Relaxed crystal structures

CaAl2O4 (P21/m), relaxed in r2SCAN:
{"group": "P2_1/m", "cell": {"a": 4.89, "b": 5.636, "c": 5.69, "beta": 105.89}, "sites": [["Ca", "2e", 0.7008, 0.25, 0.4993], ["Al", "2a", 0, 0, 0], ["Al", "2e", 0.4897, 0.25, 0.9787], ["O", "4f", 0.397, 0.0027, 0.1927], ["O", "2e", 0.8792, 0.25, 0.1699], ["O", "2e", 0.1057, 0.25, 0.8175]]}

CaBe3O4 (Ama2), relaxed in r2SCAN:
{"group": "Ama2", "cell": {"a": 8.635, "b": 7.865, "c": 4.531}, "sites": [["Ca", "4b", 0.25, 0.1524, 0], ["Be", "4a", 0, 0, 0.4899], ["Be", "8c", 0.072, 0.3357, 0.5125], ["O", "4a", 0, 0, 0.8278], ["O", "4b", 0.25, 0.3563, 0.5878], ["O", "8c", 0.0313, 0.1665, 0.3215]]}

CaAl2O4 (Cmcm), relaxed in r2SCAN:
{"group": "Cmcm", "cell": {"a": 2.909, "b": 9.504, "c": 9.613}, "sites": [["Ca", "4c", 0, 0.3918, 0.25], ["Al", "8f", 0, 0.1394, 0.0712], ["O", "4b", 0, 0.5, 0], ["O", "4c", 0, 0.0722, 0.25], ["O", "8f", 0, 0.2331, 0.6026]]}

CaAl2O4 (P2/m), relaxed in r2SCAN:
{"group": "P2/m", "cell": {"a": 4.798, "b": 2.919, "c": 5.596, "beta": 105.75}, "sites": [["Ca", "1f", 0, 0.5, 0.5], ["Al", "1a", 0, 0, 0], ["Al", "1e", 0.5, 0.5, 0], ["O", "2m", 0.7326, 0, 0.1927], ["O", "2n", 0.2242, 0.5, 0.1799]]}

Ca2SiO4 (P21/c), relaxed in r2SCAN:
{"group": "P2_1/n", "cell": {"a": 5.505, "b": 6.738, "c": 9.285, "beta": 94.85}, "sites": [["Ca", "4e", 0.2736, 0.3437, 0.5687], ["Ca", "4e", 0.2815, 0.9976, 0.2986], ["Si", "4e", 0.2323, 0.7816, 0.5818], ["O", "4e", 0.2829, 0.0138, 0.5584], ["O", "4e", 0.022, 0.7501, 0.6934], ["O", "4e", 0.4876, 0.6679, 0.6375], ["O", "4e", 0.1519, 0.6705, 0.4271]]}

Ca2SiO4 (P21/c), relaxed in r2SCAN:
{"group": "P2_1/a", "cell": {"a": 13.511, "b": 5.525, "c": 9.255, "beta": 89.77}, "sites": [["Ca", "4e", 0.1691, 0.2288, 0.5627], ["Ca", "4e", 0.5833, 0.7652, 0.0767], ["Ca", "4e", 0.4954, 0.2675, 0.2927], ["Ca", "4e", 0.2543, 0.7153, 0.8005], ["Si", "4e", 0.3939, 0.2242, 0.588], ["Si", "4e", 0.3589, 0.7451, 0.0879], ["O", "4e", 0.509, 0.2453, 0.5466], ["O", "4e", 0.3706, 0.0081, 0.7038], ["O", "4e", 0.3575, 0.4796, 0.6583], ["O", "4e", 0.3276, 0.176, 0.4417], ["O", "4e", 0.2458, 0.8159, 0.0495], ["O", "4e", 0.3672, 0.5379, 0.2126], ["O", "4e", 0.4118, 0.9977, 0.142], ["O", "4e", 0.4207, 0.6633, 0.943]]}

Ca2SiO4 (Pna21), relaxed in r2SCAN:
{"group": "Pna2_1", "cell": {"a": 6.905, "b": 9.806, "c": 5.337}, "sites": [["Ca", "4a", 0.3387, 0.5476, 0.2531], ["Ca", "4a", 0.9487, 0.3269, 0.2587], ["Si", "4a", 0.8045, 0.6206, 0.2703], ["O", "4a", 0.0202, 0.5602, 0.319], ["O", "4a", 0.8093, 0.7415, 0.0608], ["O", "4a", 0.728, 0.6711, 0.5449], ["O", "4a", 0.6635, 0.4928, 0.1868]]}

Ca2SiO4 (Pna21), relaxed in r2SCAN:
{"group": "Pna2_1", "cell": {"a": 13.396, "b": 5.548, "c": 9.278}, "sites": [["Ca", "4a", 0.0424, 0.2182, 0.569], ["Ca", "4a", 0.2043, 0.7117, 0.4317], ["Ca", "4a", 0.3714, 0.2317, 0.2984], ["Ca", "4a", 0.8799, 0.7953, 0.7051], ["Si", "4a", 0.2628, 0.2206, 0.5872], ["Si", "4a", 0.9798, 0.7269, 0.4171], ["O", "4a", 0.3753, 0.309, 0.5532], ["O", "4a", 0.2531, 0.012, 0.7107], ["O", "4a", 0.2037, 0.4636, 0.6424], ["O", "4a", 0.2019, 0.1411, 0.4399], ["O", "4a", 0.8646, 0.6839, 0.4586], ["O", "4a", -0.0045, 0.9485, 0.3053], ["O", "4a", 0.027, 0.478, 0.3496], ["O", "4a", 0.0437, 0.7864, 0.5635]]}
